Relaxed structures from a DFT study of Mn at the coincidence interface of Ir(111) with β-Si3N4(0001)

They can include metastable forms and reference structures, such as a clean host or a free molecule. Learned potentials proposed many of the starting structures, and made any amorphous part.

A periodic cell (Ir125MnN96Si72, net moment 3.7 μB), relaxed in r2SCAN with the first 67 atoms held:
294
Lattice="13.5935 0 0 -6.7967 11.7723 0 -0.6622 -0.2067 22.9038" pbc="T T T"
Ir -0.175 1.789 1.442
Ir 5.171 1.795 1.435
Ir 10.735 1.868 1.389
Ir 0.954 4.197 1.37
Ir -2.969 6.338 1.383
Ir -3.002 11.196 1.44
Ir -0.253 11.193 1.434
Ir 9.219 4.051 1.47
Ir 7.773 6.46 1.53
Ir -0.32 6.565 1.455
Ir 2.485 6.605 1.521
Ir 5.256 11.116 1.526
Ir -1.621 4.132 1.635
Ir 3.691 4.161 1.587
Ir 6.486 4.155 1.584
Ir -4.312 8.729 1.578
Ir 1.13 8.877 1.57
Ir 3.842 8.855 1.643
Ir -5.702 11.151 1.582
Ir 2.544 11.29 1.57
Ir 2.469 1.737 1.694
Ir 7.839 1.787 1.68
Ir 5.148 6.513 1.658
Ir 6.515 8.815 1.656
Ir -1.596 8.893 1.679
Si 2.797 -0.15 20.997
N 4.523 0.003 20.964
N 11.264 1.145 21
N 2.027 1.412 20.97
N 6.979 1.462 20.963
Si 5.244 1.575 20.997
N 0.154 5.288 21.009
N 8.917 5.367 21.014
N -2.249 8.92 20.965
N 1.953 9.21 21.017
N 6.962 9.413 21.047
Si -1.275 10.36 20.984
Si -1.239 2.528 21.108
Si 9.57 3.732 21.108
N 4.636 4.958 21.062
Si -1.589 5.54 21.111
Si 5.614 6.447 21.135
Si 2.742 7.613 21.112
Si 5.185 9.518 21.121
N -2.284 3.933 21.216
N 4.514 7.858 21.194
N 8.872 -0.081 22.366
Si 10.645 0.282 22.378
Si 7.887 1.444 22.43
Si 1.595 2.211 22.436
N 4.719 2.359 22.413
N 2.426 3.825 22.381
Si 4.23 4.003 22.446
Si 1.222 5.179 22.379
Si 8.481 6.345 22.387
N 6.786 6.453 22.375
N 2.162 6.594 22.355
N -4.546 8.063 22.375
Si -2.733 8.147 22.429
Si -5.604 9.538 22.435
Si 1.342 10.043 22.408
N -0.333 10.408 22.403
N 4.593 10.528 22.363
N -4.419 10.777 22.409
N -0.151 2.511 22.5
N 9.013 2.805 22.5
N -2.12 6.487 22.5
Ir 11.988 1.026 3.636
Ir 1.079 5.693 3.633
Ir 9.281 5.685 3.647
Ir 3.868 0.973 3.742
Ir 6.501 0.972 3.744
Ir 5.156 3.342 3.749
Ir -4.322 10.393 3.741
Ir 1.116 10.445 3.74
Ir -1.612 10.468 3.739
Ir 1.082 0.992 3.795
Ir 9.283 1.033 3.807
Ir -0.251 3.342 3.786
Ir 2.439 3.34 3.83
Ir 7.911 3.364 3.788
Ir 10.628 3.363 3.809
Ir -1.607 5.697 3.783
Ir 3.781 5.704 3.779
Ir 6.535 5.682 3.788
Ir -2.962 8.03 3.806
Ir -0.244 8.047 3.772
Ir 7.915 8.025 3.766
Ir 2.445 8.072 3.769
Ir 5.176 8.058 3.825
Ir 6.563 10.423 3.799
Ir 3.847 10.452 3.758
Ir 7.92 0.223 5.937
Ir -2.985 9.631 5.937
Ir -0.249 9.631 5.95
Ir -0.262 0.197 6.019
Ir 2.456 0.212 5.972
Ir 5.194 0.212 6.005
Ir 10.646 0.208 5.968
Ir -1.61 2.547 5.972
Ir 1.095 2.553 5.998
Ir 3.829 2.553 5.978
Ir 6.562 2.563 5.976
Ir 9.277 2.583 6.007
Ir -2.978 4.933 5.982
Ir -0.232 4.911 5.96
Ir 2.467 4.932 5.975
Ir 5.165 4.9 5.972
Ir 7.899 4.936 5.989
Ir -4.346 7.264 5.952
Ir -1.598 7.258 5.956
Ir 1.138 7.273 5.968
Ir 3.811 7.275 6.007
Ir 6.541 7.262 6.01
Ir -5.679 9.622 5.974
Ir 2.478 9.644 5.956
Ir 5.197 9.628 6.007
Ir -0.241 6.485 8.123
Ir -1.618 8.836 8.109
Ir 1.112 8.842 8.125
Ir -2.962 11.174 8.13
Ir -0.25 1.762 8.241
Ir 2.494 1.756 8.228
Ir 5.209 1.781 8.183
Ir 7.935 1.782 8.197
Ir 10.663 1.796 8.213
Ir -1.591 4.146 8.154
Ir 1.111 4.147 8.189
Ir 3.818 4.129 8.179
Ir 6.558 4.124 8.188
Ir 9.277 4.154 8.219
Ir -3.021 6.532 8.197
Ir 5.178 6.455 8.18
Ir -4.326 8.826 8.22
Ir 3.81 8.829 8.188
Ir 6.545 8.838 8.214
Ir -5.679 11.215 8.22
Ir -0.163 11.24 8.163
Ir 2.498 11.183 8.18
Ir 2.441 6.491 8.348
Ir 7.924 6.51 8.251
Ir 5.228 11.187 8.262
Ir -1.653 5.802 10.248
Ir -0.268 8.033 10.243
Ir -1.478 10.414 10.191
Ir 9.324 0.958 10.328
Ir 2.464 3.343 10.33
Ir 5.111 7.984 10.32
Ir 3.94 0.91 10.396
Ir -0.22 3.281 10.412
Ir 5.231 3.28 10.413
Ir 7.971 3.348 10.421
Ir 10.693 3.414 10.411
Ir 6.558 5.678 10.396
Ir 7.874 8.097 10.447
Ir -4.304 10.447 10.353
Ir 1.195 10.351 10.397
Ir 3.904 10.371 10.432
Ir 11.941 0.943 10.47
Ir 6.735 0.971 10.458
Ir 1.179 1.054 10.48
Ir 3.838 5.546 10.482
Ir 9.228 5.799 10.503
Ir 6.633 10.427 10.491
Ir 0.989 5.606 10.562
Ir 2.395 8.027 10.63
Ir -2.9 8.202 10.585
N 1.552 9.331 12.213
Si 5.16 1.847 12.413
Si 9.344 3.758 12.447
N 6.971 9.378 12.367
Si 5.202 9.549 12.397
N 4.294 0.223 12.5
N 11.56 1.085 12.503
N 1.669 1.242 12.497
N 6.785 1.328 12.515
Si -1.194 2.573 12.477
N -2.416 3.86 12.515
N 9.006 5.426 12.541
Si -1.659 5.525 12.498
Si 5.808 6.301 12.47
Si 3.281 6.898 12.479
N 4.809 7.824 12.463
N -2.319 8.904 12.525
Si -1.48 10.427 12.468
Si -4.228 11.562 12.452
N 0.12 5.644 12.582
Mn 0.507 7.692 12.566
N 4.262 5.408 12.674
N 9.035 0.034 13.678
Si 1.444 10.235 13.713
Si 10.821 0.212 13.768
Si 7.928 1.421 13.78
Si 1.434 2.291 13.814
N 2.186 3.915 13.762
N -4.606 7.884 13.83
Si -5.624 9.311 13.803
N -0.335 10.386 13.824
N 4.695 2.645 13.887
N -0.259 2.655 13.941
N 8.924 2.874 13.88
Si 3.907 4.189 13.893
Si 1.139 5.295 13.909
Si 8.379 6.257 13.88
N -2.123 6.434 13.923
N 2.167 6.808 13.857
Si -2.865 8.046 13.872
N 4.693 10.35 13.856
N -4.591 10.699 13.912
N 6.627 6.318 13.964
N 4.468 0.046 15.245
N 4.48 7.854 15.238
N 1.943 9.315 15.183
N 11.297 1.052 15.263
N 1.966 1.458 15.274
N 6.967 1.454 15.272
Si 5.208 1.672 15.274
Si -1.287 2.514 15.323
Si 9.495 3.744 15.303
N -2.335 3.936 15.299
N 4.452 5.016 15.341
N 0.163 5.397 15.342
N 8.822 5.374 15.332
Si -1.619 5.556 15.343
Si 5.54 6.414 15.332
Si 2.71 7.718 15.279
N -2.308 8.905 15.311
N 6.965 9.3 15.266
Si 5.211 9.482 15.279
Si -1.297 10.366 15.286
Si -4.094 11.615 15.292
N 9.021 0.011 16.673
Si 10.788 0.195 16.697
Si 7.973 1.448 16.697
Si 1.491 2.326 16.714
N 4.733 2.525 16.727
N 9.008 2.89 16.747
N 2.219 3.953 16.727
Si 8.303 6.237 16.746
N 2.201 6.853 16.718
N -4.58 7.862 16.735
Si -2.815 8.05 16.739
Si -5.627 9.297 16.712
Si 1.496 10.169 16.67
N -0.269 10.335 16.698
N 4.719 10.343 16.723
N -4.599 10.75 16.722
N -0.276 2.493 16.753
Si 3.985 4.134 16.764
Si 1.181 5.393 16.751
N -2.078 6.43 16.776
N 6.529 6.41 16.766
N 4.496 0.013 18.126
N 11.307 1.045 18.145
N 1.989 1.453 18.144
N 6.994 1.463 18.143
Si 5.221 1.636 18.149
N 1.995 9.296 18.12
Si -1.254 10.351 18.142
Si -4.07 11.6 18.148
Si -1.26 2.495 18.196
Si 9.527 3.749 18.189
N -2.299 3.934 18.217
N 4.51 4.987 18.197
N 0.191 5.402 18.181
N 8.787 5.361 18.176
Si -1.579 5.556 18.208
Si 5.544 6.434 18.211
Si 2.734 7.68 18.174
N 4.496 7.864 18.191
N -2.287 8.899 18.161
N 6.979 9.319 18.163
Si 5.211 9.487 18.18
N 9.044 0.003 19.612
Si 10.808 0.197 19.586
Si 8.005 1.45 19.571
Si 1.512 2.32 19.585
N -0.26 2.483 19.634
N 4.739 2.5 19.586
N 9.034 2.898 19.634
N 2.246 3.945 19.644
Si 4.028 4.121 19.631
Si 1.196 5.38 19.604
Si 8.312 6.231 19.608
N -2.058 6.417 19.646
N 6.552 6.433 19.633
N 2.243 6.809 19.606
N -4.57 7.86 19.638
Si -2.797 8.034 19.588
Si -5.616 9.314 19.604
Si 1.516 10.146 19.577
N -0.243 10.335 19.561
N 4.719 10.347 19.615
N -4.565 10.74 19.58

A periodic cell (Ir124MnN96Si72, net moment 3.8 μB), relaxed in r2SCAN with the first 67 atoms held:
293
Lattice="13.5935 0 0 -6.7967 11.7723 0 -0.6622 -0.2067 22.9038" pbc="T T T"
Ir -0.175 1.789 1.442
Ir 5.171 1.795 1.435
Ir 10.735 1.868 1.389
Ir 0.954 4.197 1.37
Ir -2.969 6.338 1.383
Ir -3.002 11.196 1.44
Ir -0.253 11.193 1.434
Ir 9.219 4.051 1.47
Ir 7.773 6.46 1.53
Ir -0.32 6.565 1.455
Ir 2.485 6.605 1.521
Ir 5.256 11.116 1.526
Ir -1.621 4.132 1.635
Ir 3.691 4.161 1.587
Ir 6.486 4.155 1.584
Ir -4.312 8.729 1.578
Ir 1.13 8.877 1.57
Ir 3.842 8.855 1.643
Ir -5.702 11.151 1.582
Ir 2.544 11.29 1.57
Ir 2.469 1.737 1.694
Ir 7.839 1.787 1.68
Ir 5.148 6.513 1.658
Ir 6.515 8.815 1.656
Ir -1.596 8.893 1.679
Si 2.797 -0.15 20.997
N 4.523 0.003 20.964
N 11.264 1.145 21
N 2.027 1.412 20.97
N 6.979 1.462 20.963
Si 5.244 1.575 20.997
N 0.154 5.288 21.009
N 8.917 5.367 21.014
N -2.249 8.92 20.965
N 1.953 9.21 21.017
N 6.962 9.413 21.047
Si -1.275 10.36 20.984
Si -1.239 2.528 21.108
Si 9.57 3.732 21.108
N 4.636 4.958 21.062
Si -1.589 5.54 21.111
Si 5.614 6.447 21.135
Si 2.742 7.613 21.112
Si 5.185 9.518 21.121
N -2.284 3.933 21.216
N 4.514 7.858 21.194
N 8.872 -0.081 22.366
Si 10.645 0.282 22.378
Si 7.887 1.444 22.43
Si 1.595 2.211 22.436
N 4.719 2.359 22.413
N 2.426 3.825 22.381
Si 4.23 4.003 22.446
Si 1.222 5.179 22.379
Si 8.481 6.345 22.387
N 6.786 6.453 22.375
N 2.162 6.594 22.355
N -4.546 8.063 22.375
Si -2.733 8.147 22.429
Si -5.604 9.538 22.435
Si 1.342 10.043 22.408
N -0.333 10.408 22.403
N 4.593 10.528 22.363
N -4.419 10.777 22.409
N -0.151 2.511 22.5
N 9.013 2.805 22.5
N -2.12 6.487 22.5
Ir 11.981 1.027 3.636
Ir 1.072 5.691 3.631
Ir 9.274 5.687 3.645
Ir 3.865 0.97 3.738
Ir 6.497 0.971 3.744
Ir 5.144 3.342 3.745
Ir 1.108 10.443 3.74
Ir -1.623 10.464 3.74
Ir 1.07 0.992 3.799
Ir 9.278 1.033 3.809
Ir -0.256 3.34 3.788
Ir 2.429 3.341 3.838
Ir 7.904 3.367 3.785
Ir 10.619 3.362 3.808
Ir -1.61 5.687 3.801
Ir 3.773 5.709 3.781
Ir 6.519 5.681 3.801
Ir -2.97 8.029 3.806
Ir -0.249 8.047 3.77
Ir 7.907 8.026 3.765
Ir 2.437 8.074 3.772
Ir 5.167 8.063 3.826
Ir -4.333 10.4 3.757
Ir 6.55 10.421 3.804
Ir 3.839 10.454 3.765
Ir 7.905 0.224 5.938
Ir -0.277 0.205 6.014
Ir 2.44 0.203 5.971
Ir 5.164 0.216 5.99
Ir 10.631 0.203 5.984
Ir -1.623 2.546 5.975
Ir 1.086 2.557 6.022
Ir 3.808 2.555 5.989
Ir 6.543 2.564 5.971
Ir 9.263 2.587 6.008
Ir -3 4.935 5.983
Ir -0.247 4.918 5.969
Ir 2.45 4.926 5.985
Ir 5.154 4.904 5.968
Ir 7.888 4.937 5.988
Ir -4.363 7.265 5.955
Ir -1.611 7.259 5.957
Ir 1.123 7.271 5.976
Ir 3.798 7.275 6.013
Ir 6.526 7.266 6.019
Ir -5.697 9.621 5.98
Ir -2.99 9.619 5.955
Ir -0.265 9.629 5.952
Ir 2.456 9.636 5.969
Ir 5.183 9.63 6.027
Ir -0.251 6.487 8.145
Ir -1.629 8.816 8.118
Ir 1.094 8.833 8.141
Ir -2.982 11.177 8.136
Ir -0.192 11.248 8.141
Ir 2.476 11.2 8.149
Ir 2.472 1.772 8.243
Ir 5.181 1.787 8.182
Ir 7.913 1.792 8.184
Ir 10.647 1.793 8.219
Ir -1.608 4.146 8.154
Ir 1.1 4.133 8.233
Ir 3.792 4.122 8.189
Ir 6.533 4.13 8.183
Ir 9.258 4.158 8.22
Ir -3.049 6.53 8.197
Ir 5.148 6.457 8.195
Ir -4.349 8.829 8.226
Ir 3.791 8.831 8.193
Ir 6.517 8.841 8.225
Ir -5.713 11.22 8.228
Ir -0.263 1.76 8.257
Ir 7.899 6.516 8.259
Ir 5.171 11.167 8.323
Ir 2.416 6.465 8.354
Ir -1.677 5.817 10.245
Ir -1.477 10.393 10.175
Ir 9.29 0.988 10.325
Ir -0.291 8.031 10.293
Ir 5.081 7.995 10.338
Ir 1.165 10.382 10.35
Ir -4.343 10.457 10.345
Ir 3.963 0.882 10.377
Ir 6.71 0.98 10.439
Ir -0.273 3.276 10.381
Ir 5.227 3.27 10.401
Ir 7.953 3.359 10.422
Ir 10.667 3.421 10.424
Ir 6.526 5.678 10.386
Ir 11.905 0.94 10.488
Ir 1.143 1.056 10.462
Ir 3.787 5.545 10.463
Ir 9.207 5.804 10.501
Ir 7.85 8.104 10.486
Ir 6.568 10.4 10.502
Mn 2.467 3.292 10.644
Ir 0.963 5.634 10.576
Ir -2.94 8.207 10.587
Ir 2.309 7.988 10.665
Ir 3.784 10.352 10.666
N 2.164 9.655 11.966
Si 5.171 1.842 12.412
N 7.004 9.312 12.365
Si 5.24 9.522 12.447
Si -1.439 10.392 12.442
Si -4.208 11.587 12.437
N 4.328 0.205 12.482
N 11.585 1.094 12.51
N 1.745 1.313 12.467
N 6.807 1.344 12.504
Si -1.171 2.585 12.493
Si 9.373 3.766 12.457
N -2.4 3.872 12.51
N 0.147 5.448 12.523
N 8.988 5.422 12.527
Si -1.577 5.53 12.499
Si 5.785 6.306 12.468
Si 3.225 6.897 12.508
N 4.778 7.82 12.471
N -2.346 8.909 12.492
N 4.253 5.403 12.643
Si 1.545 10.224 13.641
N 9.073 0.052 13.68
N -0.247 10.331 13.745
Si 10.859 0.218 13.781
Si 7.952 1.424 13.775
Si 1.465 2.312 13.824
N 2.203 3.925 13.752
N -4.575 7.876 13.834
Si -5.587 9.303 13.809
N 4.71 2.643 13.882
N 8.945 2.877 13.879
Si 3.917 4.197 13.891
Si 1.153 5.352 13.872
Si 8.385 6.258 13.877
N -2.101 6.417 13.907
N 2.241 6.752 13.912
Si -2.825 8.022 13.852
N 4.753 10.362 13.882
N -4.59 10.72 13.891
N -0.236 2.622 13.95
N 6.633 6.324 13.95
N 2.005 9.321 15.14
N 4.517 0.022 15.208
Si -1.231 10.337 15.236
N 11.32 1.055 15.274
N 6.991 1.45 15.264
N 2.004 1.458 15.274
Si 5.232 1.665 15.264
Si -1.263 2.513 15.331
Si 9.517 3.746 15.304
N -2.314 3.933 15.297
N 4.487 5.009 15.337
N 0.182 5.397 15.326
N 8.833 5.371 15.327
Si -1.588 5.555 15.33
Si 5.559 6.417 15.333
Si 2.734 7.699 15.269
N 4.511 7.858 15.252
N -2.27 8.896 15.284
N 6.998 9.295 15.27
Si 5.243 9.479 15.3
Si -4.058 11.61 15.28
Si 1.532 10.165 16.637
N 9.044 0.011 16.668
Si 10.809 0.195 16.702
Si 7.994 1.444 16.692
Si 1.517 2.326 16.713
N 4.749 2.515 16.718
N 9.024 2.89 16.746
N 2.239 3.952 16.723
Si 1.197 5.396 16.734
Si 8.323 6.238 16.744
N 2.217 6.856 16.723
N -4.552 7.862 16.732
Si -2.786 8.048 16.72
Si -5.599 9.295 16.713
N -0.236 10.322 16.67
N 4.744 10.346 16.734
N -4.568 10.747 16.714
N -0.254 2.489 16.76
Si 4.006 4.131 16.754
N -2.06 6.427 16.765
N 6.551 6.411 16.767
N 4.516 0.01 18.114
N 11.32 1.047 18.149
N 2.006 1.451 18.146
N 7.009 1.46 18.138
Si 5.236 1.633 18.143
N -2.266 8.897 18.148
N 2.013 9.299 18.108
Si -1.232 10.346 18.12
Si -4.05 11.598 18.144
Si -1.245 2.495 18.197
Si 9.54 3.748 18.189
N -2.287 3.933 18.217
N 4.527 4.983 18.192
N 0.204 5.4 18.172
N 8.801 5.362 18.176
Si -1.565 5.556 18.2
Si 5.558 6.433 18.208
Si 2.746 7.68 18.171
N 4.511 7.862 18.197
N 6.997 9.319 18.162
Si 5.227 9.485 18.185
N 9.05 0.002 19.613
Si 10.815 0.196 19.585
Si 8.011 1.448 19.57
Si 1.519 2.32 19.583
N -0.253 2.483 19.638
N 4.747 2.498 19.582
N 9.039 2.898 19.634
N 2.253 3.945 19.644
Si 4.035 4.12 19.625
Si 1.201 5.381 19.598
Si 8.32 6.232 19.606
N -2.049 6.417 19.642
N 6.56 6.433 19.635
N 2.248 6.811 19.607
N -4.56 7.861 19.637
Si -2.786 8.035 19.579
Si -5.606 9.314 19.605
Si 1.522 10.144 19.566
N -0.237 10.334 19.555
N 4.727 10.347 19.617
N -4.555 10.74 19.578

A periodic cell (Ir124MnN96Si72, net moment 3.4 μB), relaxed in r2SCAN with the first 67 atoms held:
293
Lattice="13.5935 0 0 -6.7967 11.7723 0 -0.6622 -0.2067 22.9038" pbc="T T T"
Ir -0.175 1.789 1.442
Ir 5.171 1.795 1.435
Ir 10.735 1.868 1.389
Ir 0.954 4.197 1.37
Ir -2.969 6.338 1.383
Ir -3.002 11.196 1.44
Ir -0.253 11.193 1.434
Ir 9.219 4.051 1.47
Ir 7.773 6.46 1.53
Ir -0.32 6.565 1.455
Ir 2.485 6.605 1.521
Ir 5.256 11.116 1.526
Ir -1.621 4.132 1.635
Ir 3.691 4.161 1.587
Ir 6.486 4.155 1.584
Ir -4.312 8.729 1.578
Ir 1.13 8.877 1.57
Ir 3.842 8.855 1.643
Ir -5.702 11.151 1.582
Ir 2.544 11.29 1.57
Ir 2.469 1.737 1.694
Ir 7.839 1.787 1.68
Ir 5.148 6.513 1.658
Ir 6.515 8.815 1.656
Ir -1.596 8.893 1.679
Si 2.797 -0.15 20.997
N 4.523 0.003 20.964
N 11.264 1.145 21
N 2.027 1.412 20.97
N 6.979 1.462 20.963
Si 5.244 1.575 20.997
N 0.154 5.288 21.009
N 8.917 5.367 21.014
N -2.249 8.92 20.965
N 1.953 9.21 21.017
N 6.962 9.413 21.047
Si -1.275 10.36 20.984
Si -1.239 2.528 21.108
Si 9.57 3.732 21.108
N 4.636 4.958 21.062
Si -1.589 5.54 21.111
Si 5.614 6.447 21.135
Si 2.742 7.613 21.112
Si 5.185 9.518 21.121
N -2.284 3.933 21.216
N 4.514 7.858 21.194
N 8.872 -0.081 22.366
Si 10.645 0.282 22.378
Si 7.887 1.444 22.43
Si 1.595 2.211 22.436
N 4.719 2.359 22.413
N 2.426 3.825 22.381
Si 4.23 4.003 22.446
Si 1.222 5.179 22.379
Si 8.481 6.345 22.387
N 6.786 6.453 22.375
N 2.162 6.594 22.355
N -4.546 8.063 22.375
Si -2.733 8.147 22.429
Si -5.604 9.538 22.435
Si 1.342 10.043 22.408
N -0.333 10.408 22.403
N 4.593 10.528 22.363
N -4.419 10.777 22.409
N -0.151 2.511 22.5
N 9.013 2.805 22.5
N -2.12 6.487 22.5
Ir 11.981 1.028 3.64
Ir 1.072 5.692 3.634
Ir 9.274 5.684 3.644
Ir 3.864 0.971 3.741
Ir 6.498 0.972 3.743
Ir 5.146 3.345 3.749
Ir -4.331 10.393 3.741
Ir 1.107 10.444 3.743
Ir -1.626 10.467 3.737
Ir 1.072 0.991 3.799
Ir 9.278 1.035 3.809
Ir -0.26 3.344 3.789
Ir 2.426 3.341 3.831
Ir 7.901 3.367 3.787
Ir 10.621 3.366 3.816
Ir -1.614 5.697 3.783
Ir 3.774 5.709 3.784
Ir 6.527 5.685 3.789
Ir -2.971 8.033 3.809
Ir -0.251 8.045 3.769
Ir 7.904 8.027 3.763
Ir 2.436 8.075 3.77
Ir 5.168 8.062 3.826
Ir 6.553 10.42 3.809
Ir 3.841 10.457 3.763
Ir 7.903 0.225 5.941
Ir -0.26 9.635 5.939
Ir -0.28 0.205 6.014
Ir 2.438 0.207 5.976
Ir 5.164 0.213 5.991
Ir 10.63 0.202 5.989
Ir -1.625 2.544 5.979
Ir 1.079 2.554 6.011
Ir 3.809 2.555 5.979
Ir 6.544 2.564 5.972
Ir 9.262 2.585 6.004
Ir -2.995 4.936 5.982
Ir -0.246 4.917 5.969
Ir 2.449 4.93 5.97
Ir 5.15 4.901 5.973
Ir 7.882 4.936 5.991
Ir -4.368 7.27 5.951
Ir -1.611 7.262 5.96
Ir 1.119 7.278 5.974
Ir 3.797 7.279 6.011
Ir 6.526 7.264 6.017
Ir -5.699 9.625 5.974
Ir -2.992 9.62 5.959
Ir 2.457 9.637 5.966
Ir 5.179 9.631 6.024
Ir -0.255 6.491 8.147
Ir -1.642 8.818 8.135
Ir 1.088 8.842 8.14
Ir -2.984 11.166 8.14
Ir -0.196 11.248 8.144
Ir 2.47 1.75 8.232
Ir 5.188 1.783 8.176
Ir 7.915 1.791 8.185
Ir 10.647 1.795 8.223
Ir -1.608 4.145 8.159
Ir 1.09 4.146 8.201
Ir 3.794 4.135 8.182
Ir 6.537 4.129 8.186
Ir 9.261 4.153 8.223
Ir -3.045 6.514 8.162
Ir 5.149 6.462 8.184
Ir -4.34 8.813 8.228
Ir 3.788 8.836 8.192
Ir 6.513 8.841 8.228
Ir -5.716 11.21 8.22
Ir 2.473 11.199 8.154
Ir -0.274 1.752 8.255
Ir 2.415 6.484 8.341
Ir 7.904 6.522 8.268
Ir 5.17 11.165 8.327
Ir -1.698 5.869 10.241
Ir -1.492 10.414 10.177
Ir 9.295 0.996 10.327
Ir 2.452 3.335 10.333
Ir -0.281 8.033 10.285
Ir 5.06 7.99 10.338
Ir -4.33 10.451 10.34
Ir 3.924 0.903 10.391
Ir 6.717 0.986 10.435
Ir -0.231 3.257 10.416
Ir 5.204 3.277 10.409
Ir 7.941 3.353 10.422
Ir 10.683 3.43 10.417
Ir 6.525 5.682 10.386
Ir 1.148 10.374 10.362
Ir 11.897 0.937 10.486
Ir 1.171 1.049 10.504
Ir 3.806 5.548 10.479
Ir 9.21 5.802 10.498
Ir 7.815 8.091 10.476
Ir 6.585 10.415 10.497
Ir 0.95 5.63 10.569
Ir 2.319 7.995 10.649
Ir 3.789 10.355 10.666
Mn -2.94 8.261 10.81
N 2.169 9.658 11.968
Si 5.18 1.843 12.415
N 7.011 9.303 12.36
Si 5.247 9.525 12.442
N 4.332 0.211 12.49
N 11.583 1.1 12.509
N 1.704 1.241 12.5
N 6.814 1.343 12.505
Si -1.172 2.589 12.499
Si 9.382 3.766 12.452
N -2.393 3.882 12.503
N 0.146 5.426 12.515
N 8.987 5.422 12.52
Si -1.579 5.544 12.492
Si 5.791 6.314 12.472
Si 3.228 6.904 12.505
N 4.779 7.824 12.472
Si -1.417 10.413 12.455
Si -4.196 11.554 12.452
N 4.259 5.407 12.646
N -2.329 8.952 12.551
Si 1.557 10.228 13.647
N 9.083 0.055 13.682
Si 10.866 0.22 13.782
Si 7.959 1.425 13.775
Si 1.468 2.303 13.82
N 2.205 3.918 13.764
N -4.559 7.872 13.829
Si -5.583 9.292 13.811
N -0.229 10.347 13.759
N 4.716 2.644 13.881
N 8.953 2.879 13.876
Si 3.916 4.194 13.886
Si 1.155 5.343 13.867
Si 8.394 6.256 13.877
N -2.091 6.425 13.913
N 2.238 6.751 13.905
Si -2.807 8.038 13.886
N 4.762 10.364 13.88
N -4.57 10.694 13.909
N -0.233 2.624 13.952
N 6.641 6.33 13.952
N 2.013 9.32 15.144
N 4.523 0.022 15.211
N 4.514 7.856 15.25
Si -1.22 10.342 15.245
N 11.327 1.055 15.275
N 2.007 1.452 15.275
N 6.997 1.452 15.264
Si 5.237 1.667 15.263
Si -1.257 2.514 15.332
Si 9.523 3.745 15.303
N -2.309 3.934 15.297
N 4.49 5.008 15.334
N 0.185 5.396 15.324
N 8.838 5.37 15.327
Si -1.582 5.555 15.332
Si 5.562 6.415 15.332
Si 2.736 7.695 15.266
N -2.257 8.899 15.313
N 7.002 9.288 15.271
Si 5.246 9.477 15.299
Si -4.052 11.605 15.287
Si 1.539 10.165 16.64
N 9.05 0.011 16.669
Si 10.815 0.195 16.701
Si 7.998 1.444 16.693
Si 1.521 2.323 16.713
N 4.753 2.515 16.718
N 9.028 2.889 16.745
N 2.243 3.95 16.725
Si 1.2 5.394 16.733
Si 8.326 6.237 16.744
N 2.22 6.855 16.722
N -4.547 7.861 16.733
Si -2.781 8.046 16.736
Si -5.595 9.293 16.715
N -0.227 10.326 16.679
N 4.749 10.345 16.733
N -4.565 10.745 16.72
N -0.249 2.489 16.761
Si 4.008 4.13 16.752
N -2.057 6.424 16.769
N 6.554 6.409 16.767
N 4.518 0.009 18.115
N 11.324 1.046 18.15
N 2.009 1.45 18.148
N 7.012 1.46 18.137
Si 5.239 1.633 18.143
N 2.017 9.298 18.11
Si -1.228 10.347 18.125
Si -4.048 11.598 18.148
Si -1.242 2.494 18.198
Si 9.543 3.747 18.19
N -2.284 3.931 18.218
N 4.529 4.982 18.191
N 0.207 5.398 18.172
N 8.803 5.36 18.177
Si -1.562 5.553 18.202
Si 5.56 6.431 18.208
Si 2.748 7.679 18.171
N 4.513 7.861 18.196
N -2.262 8.897 18.158
N 6.999 9.317 18.162
Si 5.229 9.483 18.184
N 9.052 0.002 19.613
Si 10.816 0.196 19.585
Si 8.012 1.448 19.571
Si 1.521 2.321 19.583
N -0.251 2.483 19.64
N 4.748 2.497 19.581
N 9.04 2.898 19.635
N 2.255 3.945 19.645
Si 4.037 4.12 19.625
Si 1.203 5.38 19.599
Si 8.32 6.231 19.606
N -2.048 6.415 19.643
N 6.561 6.432 19.636
N 2.25 6.81 19.607
N -4.559 7.86 19.638
Si -2.785 8.033 19.583
Si -5.605 9.314 19.606
Si 1.525 10.144 19.567
N -0.234 10.334 19.559
N 4.728 10.346 19.616
N -4.554 10.739 19.58
